Relaxed surfaces of N5Mo8Pd4C (P-6m2)

Miller indices refer to the conventional cell with roughly a = 2.9 Å, c = 30.0 Å. A slab's termination, or an adsorbate's site, needn't be the most stable one. Unless it was free, the lattice is the bulk crystal's, which may come from another functional.

A (0001) slab with H added as an adsorbate (C7HMo56N35Pd28), relaxed in r2SCAN with the first 63 atoms held:
127
Lattice="-1.4304 7.4324 0 -7.1518 2.4775 0 0 0 42.2745" pbc="T T F"
Pd -2.861 1.652 6.036
Pd -7.152 4.129 6.036
Pd -4.291 4.129 6.036
Pd -1.43 4.129 6.036
Pd -5.721 6.607 6.036
Pd -2.861 6.607 6.036
Pd -7.152 9.084 6.036
Mo 0 0 8.168
Mo -4.291 2.477 8.168
Mo -1.43 2.477 8.168
Mo -5.721 4.955 8.168
Mo -2.861 4.955 8.168
Mo -7.152 7.432 8.168
Mo -4.291 7.432 8.168
N -2.861 1.652 9.547
N -7.152 4.129 9.547
N -4.291 4.129 9.547
N -1.43 4.129 9.547
N -5.721 6.607 9.547
N -2.861 6.607 9.547
N -7.152 9.084 9.547
Mo 0 0 10.968
Mo -4.291 2.477 10.968
Mo -1.43 2.477 10.968
Mo -5.721 4.955 10.968
Mo -2.861 4.955 10.968
Mo -7.152 7.432 10.968
Mo -4.291 7.432 10.968
N -2.861 1.652 12.389
N -7.152 4.129 12.389
N -4.291 4.129 12.389
N -1.43 4.129 12.389
N -5.721 6.607 12.389
N -2.861 6.607 12.389
N -7.152 9.084 12.389
Mo 0 0 13.811
Mo -4.291 2.477 13.811
Mo -1.43 2.477 13.811
Mo -5.721 4.955 13.811
Mo -2.861 4.955 13.811
Mo -7.152 7.432 13.811
Mo -4.291 7.432 13.811
N -2.861 1.652 15.232
N -7.152 4.129 15.232
N -4.291 4.129 15.232
N -1.43 4.129 15.232
N -5.721 6.607 15.232
N -2.861 6.607 15.232
N -7.152 9.084 15.232
Mo 0 0 16.607
Mo -4.291 2.477 16.607
Mo -1.43 2.477 16.607
Mo -5.721 4.955 16.607
Mo -2.861 4.955 16.607
Mo -7.152 7.432 16.607
Mo -4.291 7.432 16.607
Pd -2.861 1.652 18.739
Pd -7.152 4.129 18.739
Pd -4.291 4.129 18.739
Pd -1.43 4.129 18.739
Pd -5.721 6.607 18.739
Pd -2.861 6.607 18.739
Pd -7.152 9.084 18.739
Pd 0 0 21.05
Pd -4.291 2.477 21.05
Pd -1.43 2.477 21.05
Pd -5.721 4.955 21.05
Pd -2.861 4.955 21.05
Pd -7.152 7.432 21.05
Pd -4.291 7.432 21.05
Mo -2.861 1.652 23.174
Mo -7.152 4.129 23.173
Mo -4.291 4.129 23.173
Mo -1.43 4.129 23.173
Mo -5.722 6.607 23.173
Mo -2.861 6.607 23.173
Mo -7.152 9.084 23.173
N 0 0 24.566
N -4.291 2.477 24.567
N -1.431 2.477 24.567
N -5.721 4.955 24.567
N -2.861 4.955 24.566
N -7.152 7.432 24.566
N -4.291 7.433 24.567
Mo -2.861 1.652 25.985
Mo -7.152 4.129 25.984
Mo -4.291 4.129 25.984
Mo -1.43 4.129 25.984
Mo -5.721 6.607 25.984
Mo -2.861 6.606 25.984
Mo -7.152 9.084 25.984
C 0 0 27.391
C -4.291 2.477 27.393
C -1.43 2.478 27.393
C -5.721 4.955 27.39
C -2.86 4.955 27.391
C -7.152 7.432 27.391
C -4.291 7.432 27.393
Mo -2.861 1.652 28.807
Mo -7.152 4.129 28.802
Mo -4.291 4.129 28.802
Mo -1.43 4.129 28.804
Mo -5.721 6.607 28.802
Mo -2.861 6.607 28.804
Mo -7.152 9.084 28.804
N -7.149 2.479 30.211
N -4.291 2.479 30.221
N -1.429 2.477 30.221
N -5.721 4.955 30.205
N -2.864 4.956 30.211
N -7.152 7.429 30.211
N -4.292 7.432 30.221
Mo -2.861 1.652 31.62
Mo -7.137 4.126 31.619
Mo -4.296 4.143 31.619
Mo -1.434 4.136 31.623
Mo -5.731 6.595 31.619
Mo -2.853 6.606 31.623
Mo -7.156 9.078 31.623
Pd -7.138 2.478 33.747
Pd -2.869 4.967 33.747
Pd -7.158 7.42 33.747
Pd -4.291 2.471 33.777
Pd -1.437 2.481 33.777
Pd -5.721 4.955 33.754
Pd -4.285 7.436 33.777
H -2.861 1.652 34.609

A (0001) slab with H added as an adsorbate (C7HMo56N35Pd28), relaxed in r2SCAN with the first 63 atoms held:
127
Lattice="-1.4304 7.4324 0 -7.1518 2.4775 0 0 0 42.2745" pbc="T T F"
Pd 0 0 6.019
Pd -4.291 2.477 6.019
Pd -1.43 2.477 6.019
Pd -5.721 4.955 6.019
Pd -2.861 4.955 6.019
Pd -7.152 7.432 6.019
Pd -4.291 7.432 6.019
Mo -2.861 1.652 8.149
Mo -7.152 4.129 8.149
Mo -4.291 4.129 8.149
Mo -1.43 4.129 8.149
Mo -5.721 6.607 8.149
Mo -2.861 6.607 8.149
Mo -7.152 9.084 8.149
N 0 0 9.554
N -4.291 2.477 9.554
N -1.43 2.477 9.554
N -5.721 4.955 9.554
N -2.861 4.955 9.554
N -7.152 7.432 9.554
N -4.291 7.432 9.554
Mo -2.861 1.652 10.972
Mo -7.152 4.129 10.972
Mo -4.291 4.129 10.972
Mo -1.43 4.129 10.972
Mo -5.721 6.607 10.972
Mo -2.861 6.607 10.972
Mo -7.152 9.084 10.972
C 0 0 12.381
C -4.291 2.477 12.381
C -1.43 2.477 12.381
C -5.721 4.955 12.381
C -2.861 4.955 12.381
C -7.152 7.432 12.381
C -4.291 7.432 12.381
Mo -2.861 1.652 13.789
Mo -7.152 4.129 13.789
Mo -4.291 4.129 13.789
Mo -1.43 4.129 13.789
Mo -5.721 6.607 13.789
Mo -2.861 6.607 13.789
Mo -7.152 9.084 13.789
N 0 0 15.207
N -4.291 2.477 15.207
N -1.43 2.477 15.207
N -5.721 4.955 15.207
N -2.861 4.955 15.207
N -7.152 7.432 15.207
N -4.291 7.432 15.207
Mo -2.861 1.652 16.6
Mo -7.152 4.129 16.6
Mo -4.291 4.129 16.6
Mo -1.43 4.129 16.6
Mo -5.721 6.607 16.6
Mo -2.861 6.607 16.6
Mo -7.152 9.084 16.6
Pd 0 0 18.722
Pd -4.291 2.477 18.722
Pd -1.43 2.477 18.722
Pd -5.721 4.955 18.722
Pd -2.861 4.955 18.722
Pd -7.152 7.432 18.722
Pd -4.291 7.432 18.722
Pd -2.861 1.652 21.039
Pd -7.152 4.129 21.039
Pd -4.291 4.129 21.039
Pd -1.43 4.129 21.039
Pd -5.721 6.607 21.039
Pd -2.861 6.606 21.039
Pd -7.152 9.084 21.039
Mo 0 0 23.171
Mo -4.291 2.477 23.17
Mo -1.43 2.478 23.17
Mo -5.722 4.955 23.17
Mo -2.861 4.955 23.17
Mo -7.152 7.433 23.17
Mo -4.291 7.432 23.17
N -2.861 1.651 24.545
N -7.152 4.129 24.547
N -4.291 4.129 24.545
N -1.43 4.129 24.545
N -5.721 6.607 24.545
N -2.861 6.606 24.547
N -7.151 9.084 24.547
Mo 0 0 25.963
Mo -4.29 2.478 25.964
Mo -1.431 2.478 25.964
Mo -5.721 4.955 25.963
Mo -2.861 4.954 25.964
Mo -7.152 7.432 25.963
Mo -4.291 7.432 25.963
N -2.86 1.651 27.377
N -7.153 4.129 27.381
N -4.292 4.129 27.377
N -1.43 4.13 27.377
N -5.721 6.607 27.378
N -2.86 6.606 27.381
N -7.151 9.085 27.381
Mo 0 0 28.81
Mo -4.292 2.478 28.808
Mo -1.431 2.476 28.808
Mo -5.725 4.954 28.807
Mo -2.86 4.955 28.808
Mo -7.151 7.436 28.807
Mo -4.288 7.43 28.807
N -2.862 1.649 30.209
N -7.152 4.126 30.223
N -4.293 4.132 30.209
N -1.427 4.129 30.209
N -5.721 6.607 30.208
N -2.858 6.608 30.223
N -7.154 9.086 30.223
Mo 0 0 31.604
Mo -4.286 2.484 31.6
Mo -1.438 2.479 31.6
Mo -2.858 4.947 31.6
Mo -5.713 4.963 31.595
Mo -7.149 7.421 31.595
Mo -4.302 7.436 31.595
Pd -2.873 1.652 33.727
Pd -4.285 4.139 33.727
Pd -1.425 4.118 33.727
Pd -5.721 6.607 33.728
Pd -7.156 4.13 33.759
Pd -2.859 6.603 33.759
Pd -7.149 9.087 33.759
H 0 0 34.573

A (0001) slab with S added as an adsorbate (C7Mo56N35Pd28S), relaxed in r2SCAN with the first 63 atoms held:
127
Lattice="-1.4304 7.4324 0 -7.1518 2.4775 0 0 0 42.2745" pbc="T T F"
Pd -2.861 1.652 6.036
Pd -7.152 4.129 6.036
Pd -4.291 4.129 6.036
Pd -1.43 4.129 6.036
Pd -5.721 6.607 6.036
Pd -2.861 6.607 6.036
Pd -7.152 9.084 6.036
Mo 0 0 8.168
Mo -4.291 2.477 8.168
Mo -1.43 2.477 8.168
Mo -5.721 4.955 8.168
Mo -2.861 4.955 8.168
Mo -7.152 7.432 8.168
Mo -4.291 7.432 8.168
N -2.861 1.652 9.547
N -7.152 4.129 9.547
N -4.291 4.129 9.547
N -1.43 4.129 9.547
N -5.721 6.607 9.547
N -2.861 6.607 9.547
N -7.152 9.084 9.547
Mo 0 0 10.968
Mo -4.291 2.477 10.968
Mo -1.43 2.477 10.968
Mo -5.721 4.955 10.968
Mo -2.861 4.955 10.968
Mo -7.152 7.432 10.968
Mo -4.291 7.432 10.968
N -2.861 1.652 12.389
N -7.152 4.129 12.389
N -4.291 4.129 12.389
N -1.43 4.129 12.389
N -5.721 6.607 12.389
N -2.861 6.607 12.389
N -7.152 9.084 12.389
Mo 0 0 13.811
Mo -4.291 2.477 13.811
Mo -1.43 2.477 13.811
Mo -5.721 4.955 13.811
Mo -2.861 4.955 13.811
Mo -7.152 7.432 13.811
Mo -4.291 7.432 13.811
N -2.861 1.652 15.232
N -7.152 4.129 15.232
N -4.291 4.129 15.232
N -1.43 4.129 15.232
N -5.721 6.607 15.232
N -2.861 6.607 15.232
N -7.152 9.084 15.232
Mo 0 0 16.607
Mo -4.291 2.477 16.607
Mo -1.43 2.477 16.607
Mo -5.721 4.955 16.607
Mo -2.861 4.955 16.607
Mo -7.152 7.432 16.607
Mo -4.291 7.432 16.607
Pd -2.861 1.652 18.739
Pd -7.152 4.129 18.739
Pd -4.291 4.129 18.739
Pd -1.43 4.129 18.739
Pd -5.721 6.607 18.739
Pd -2.861 6.607 18.739
Pd -7.152 9.084 18.739
Pd 0 0 21.051
Pd -4.291 2.477 21.051
Pd -1.43 2.478 21.051
Pd -5.721 4.955 21.05
Pd -2.861 4.955 21.051
Pd -7.152 7.432 21.051
Pd -4.291 7.432 21.051
Mo -2.861 1.652 23.173
Mo -7.152 4.129 23.173
Mo -4.291 4.129 23.173
Mo -1.43 4.129 23.175
Mo -5.722 6.607 23.173
Mo -2.861 6.606 23.175
Mo -7.152 9.084 23.175
N 0 0 24.567
N -4.291 2.477 24.567
N -1.431 2.478 24.567
N -5.721 4.955 24.565
N -2.861 4.955 24.567
N -7.152 7.432 24.567
N -4.291 7.432 24.567
Mo -2.861 1.652 25.982
Mo -7.152 4.129 25.983
Mo -4.291 4.129 25.983
Mo -1.431 4.129 25.985
Mo -5.722 6.607 25.983
Mo -2.861 6.607 25.985
Mo -7.152 9.084 25.985
C 0.001 -0.001 27.394
C -4.29 2.478 27.392
C -1.43 2.477 27.392
C -5.721 4.955 27.387
C -2.86 4.956 27.394
C -7.153 7.432 27.394
C -4.292 7.433 27.392
Mo -2.861 1.652 28.801
Mo -7.151 4.127 28.8
Mo -4.29 4.13 28.8
Mo -1.431 4.13 28.807
Mo -5.723 6.607 28.8
Mo -2.86 6.606 28.807
Mo -7.152 9.084 28.807
N -7.15 2.478 30.227
N -4.292 2.469 30.213
N -1.437 2.482 30.213
N -5.721 4.955 30.187
N -2.862 4.956 30.227
N -7.152 7.431 30.227
N -4.284 7.436 30.213
Mo -2.861 1.652 31.621
Mo -4.329 4.119 31.607
Mo -1.437 4.099 31.632
Mo -7.142 4.167 31.607
Mo -5.694 6.579 31.607
Mo -2.884 6.627 31.632
Mo -7.123 9.094 31.632
Pd -1.417 2.441 33.765
Pd -4.267 2.507 33.765
Pd -5.721 4.955 33.761
Pd -2.82 4.975 33.76
Pd -4.329 7.439 33.765
Pd -1.434 7.387 33.76
Pd -7.19 7.458 33.76
S -1.43 5.781 35.48

A (0001) slab with S added as an adsorbate (C7Mo56N35Pd28S), relaxed in r2SCAN with the first 63 atoms held:
127
Lattice="-1.4304 7.4324 0 -7.1518 2.4775 0 0 0 42.2745" pbc="T T F"
Pd -2.861 1.652 6.036
Pd -7.152 4.129 6.036
Pd -4.291 4.129 6.036
Pd -1.43 4.129 6.036
Pd -5.721 6.607 6.036
Pd -2.861 6.607 6.036
Pd -7.152 9.084 6.036
Mo 0 0 8.168
Mo -4.291 2.477 8.168
Mo -1.43 2.477 8.168
Mo -5.721 4.955 8.168
Mo -2.861 4.955 8.168
Mo -7.152 7.432 8.168
Mo -4.291 7.432 8.168
N -2.861 1.652 9.547
N -7.152 4.129 9.547
N -4.291 4.129 9.547
N -1.43 4.129 9.547
N -5.721 6.607 9.547
N -2.861 6.607 9.547
N -7.152 9.084 9.547
Mo 0 0 10.968
Mo -4.291 2.477 10.968
Mo -1.43 2.477 10.968
Mo -5.721 4.955 10.968
Mo -2.861 4.955 10.968
Mo -7.152 7.432 10.968
Mo -4.291 7.432 10.968
N -2.861 1.652 12.389
N -7.152 4.129 12.389
N -4.291 4.129 12.389
N -1.43 4.129 12.389
N -5.721 6.607 12.389
N -2.861 6.607 12.389
N -7.152 9.084 12.389
Mo 0 0 13.811
Mo -4.291 2.477 13.811
Mo -1.43 2.477 13.811
Mo -5.721 4.955 13.811
Mo -2.861 4.955 13.811
Mo -7.152 7.432 13.811
Mo -4.291 7.432 13.811
N -2.861 1.652 15.232
N -7.152 4.129 15.232
N -4.291 4.129 15.232
N -1.43 4.129 15.232
N -5.721 6.607 15.232
N -2.861 6.607 15.232
N -7.152 9.084 15.232
Mo 0 0 16.607
Mo -4.291 2.477 16.607
Mo -1.43 2.477 16.607
Mo -5.721 4.955 16.607
Mo -2.861 4.955 16.607
Mo -7.152 7.432 16.607
Mo -4.291 7.432 16.607
Pd -2.861 1.652 18.739
Pd -7.152 4.129 18.739
Pd -4.291 4.129 18.739
Pd -1.43 4.129 18.739
Pd -5.721 6.607 18.739
Pd -2.861 6.607 18.739
Pd -7.152 9.084 18.739
Pd 0 0 21.049
Pd -4.291 2.477 21.049
Pd -1.43 2.478 21.049
Pd -5.721 4.955 21.049
Pd -2.861 4.955 21.049
Pd -7.152 7.432 21.049
Pd -4.291 7.432 21.049
Mo -2.861 1.652 23.17
Mo -7.152 4.129 23.171
Mo -4.291 4.129 23.171
Mo -1.43 4.129 23.171
Mo -5.722 6.607 23.171
Mo -2.861 6.606 23.171
Mo -7.152 9.084 23.171
N 0 0 24.563
N -4.291 2.478 24.563
N -1.431 2.477 24.563
N -5.721 4.955 24.562
N -2.861 4.955 24.563
N -7.152 7.432 24.563
N -4.291 7.433 24.563
Mo -2.861 1.652 25.979
Mo -7.152 4.129 25.979
Mo -4.291 4.129 25.979
Mo -1.431 4.129 25.98
Mo -5.721 6.607 25.979
Mo -2.861 6.607 25.98
Mo -7.152 9.084 25.98
C -4.29 2.477 27.388
C -1.431 2.477 27.388
C -5.721 4.955 27.385
C -2.86 4.954 27.385
C -7.151 7.434 27.385
C -4.291 7.433 27.388
C -1.432 7.432 27.385
Mo -2.861 1.652 28.796
Mo -7.151 4.127 28.797
Mo -4.289 4.131 28.797
Mo -1.43 4.131 28.799
Mo -5.724 6.607 28.797
Mo -2.859 6.606 28.799
Mo -7.153 9.083 28.799
N 0 0.001 30.195
N -4.292 2.481 30.218
N -1.427 2.476 30.218
N -5.721 4.955 30.197
N -2.862 4.954 30.195
N -7.151 7.432 30.195
N -4.294 7.43 30.218
Mo -2.861 1.652 31.577
Mo -7.125 4.133 31.62
Mo -1.414 4.145 31.62
Mo -4.308 4.15 31.62
Mo -5.732 6.582 31.62
Mo -2.855 6.585 31.62
Mo -7.174 9.09 31.62
Pd -0.022 0.009 33.746
Pd -4.288 2.472 33.746
Pd -1.437 2.478 33.746
Pd -2.857 4.931 33.746
Pd -7.133 7.447 33.746
Pd -4.288 7.438 33.746
Pd -5.721 4.955 33.76
S -2.861 1.652 35.419

A (0001) slab with S added as an adsorbate (C7Mo56N35Pd28S), relaxed in r2SCAN with the first 63 atoms held:
127
Lattice="-1.4304 7.4324 0 -7.1518 2.4775 0 0 0 42.2745" pbc="T T F"
Pd 0 0 6.019
Pd -4.291 2.477 6.019
Pd -1.43 2.477 6.019
Pd -5.721 4.955 6.019
Pd -2.861 4.955 6.019
Pd -7.152 7.432 6.019
Pd -4.291 7.432 6.019
Mo -2.861 1.652 8.149
Mo -7.152 4.129 8.149
Mo -4.291 4.129 8.149
Mo -1.43 4.129 8.149
Mo -5.721 6.607 8.149
Mo -2.861 6.607 8.149
Mo -7.152 9.084 8.149
N 0 0 9.554
N -4.291 2.477 9.554
N -1.43 2.477 9.554
N -5.721 4.955 9.554
N -2.861 4.955 9.554
N -7.152 7.432 9.554
N -4.291 7.432 9.554
Mo -2.861 1.652 10.972
Mo -7.152 4.129 10.972
Mo -4.291 4.129 10.972
Mo -1.43 4.129 10.972
Mo -5.721 6.607 10.972
Mo -2.861 6.607 10.972
Mo -7.152 9.084 10.972
C 0 0 12.381
C -4.291 2.477 12.381
C -1.43 2.477 12.381
C -5.721 4.955 12.381
C -2.861 4.955 12.381
C -7.152 7.432 12.381
C -4.291 7.432 12.381
Mo -2.861 1.652 13.789
Mo -7.152 4.129 13.789
Mo -4.291 4.129 13.789
Mo -1.43 4.129 13.789
Mo -5.721 6.607 13.789
Mo -2.861 6.607 13.789
Mo -7.152 9.084 13.789
N 0 0 15.207
N -4.291 2.477 15.207
N -1.43 2.477 15.207
N -5.721 4.955 15.207
N -2.861 4.955 15.207
N -7.152 7.432 15.207
N -4.291 7.432 15.207
Mo -2.861 1.652 16.6
Mo -7.152 4.129 16.6
Mo -4.291 4.129 16.6
Mo -1.43 4.129 16.6
Mo -5.721 6.607 16.6
Mo -2.861 6.607 16.6
Mo -7.152 9.084 16.6
Pd 0 0 18.722
Pd -4.291 2.477 18.722
Pd -1.43 2.477 18.722
Pd -5.721 4.955 18.722
Pd -2.861 4.955 18.722
Pd -7.152 7.432 18.722
Pd -4.291 7.432 18.722
Pd -2.861 1.651 21.034
Pd -7.152 4.129 21.034
Pd -4.291 4.129 21.033
Pd -1.43 4.129 21.033
Pd -5.722 6.607 21.033
Pd -2.86 6.606 21.034
Pd -7.152 9.084 21.033
Mo -7.151 2.478 23.164
Mo -4.291 2.477 23.163
Mo -1.431 2.478 23.164
Mo -5.722 4.955 23.163
Mo -2.86 4.955 23.163
Mo -7.152 7.432 23.164
Mo -4.291 7.432 23.164
N -2.861 1.652 24.539
N -7.151 4.129 24.539
N -4.291 4.129 24.538
N -1.43 4.128 24.537
N -5.721 6.608 24.537
N -2.861 6.606 24.539
N -7.153 9.084 24.537
Mo 0 0 25.958
Mo -4.292 2.477 25.956
Mo -1.43 2.477 25.958
Mo -5.721 4.956 25.956
Mo -2.86 4.954 25.956
Mo -7.152 7.432 25.958
Mo -4.291 7.433 25.958
N -2.86 1.65 27.376
N -7.154 4.129 27.376
N -4.291 4.129 27.362
N -1.43 4.132 27.373
N -5.724 6.605 27.373
N -2.86 6.608 27.376
N -7.149 9.082 27.373
Mo -0.005 0.005 28.801
Mo -4.286 2.473 28.795
Mo -1.432 2.47 28.801
Mo -5.728 4.953 28.795
Mo -2.859 4.961 28.795
Mo -7.152 7.432 28.804
Mo -4.284 7.435 28.801
N -2.856 1.649 30.219
N -7.157 4.126 30.219
N -4.291 4.129 30.171
N -1.426 4.12 30.212
N -5.716 6.615 30.212
N -2.861 6.612 30.219
N -7.162 9.084 30.212
Mo -4.307 2.503 31.58
Mo -1.427 2.504 31.609
Mo -2.875 4.929 31.58
Mo -5.692 4.956 31.58
Mo -7.152 7.432 31.595
Mo -4.316 7.422 31.609
Mo -8.561 9.893 31.609
Pd -2.827 1.626 33.745
Pd -7.191 4.113 33.745
Pd -4.291 4.129 33.734
Pd -1.444 4.168 33.737
Pd -5.748 6.576 33.737
Pd -2.855 6.648 33.745
Pd -7.112 9.076 33.737
S -1.43 0.826 35.455
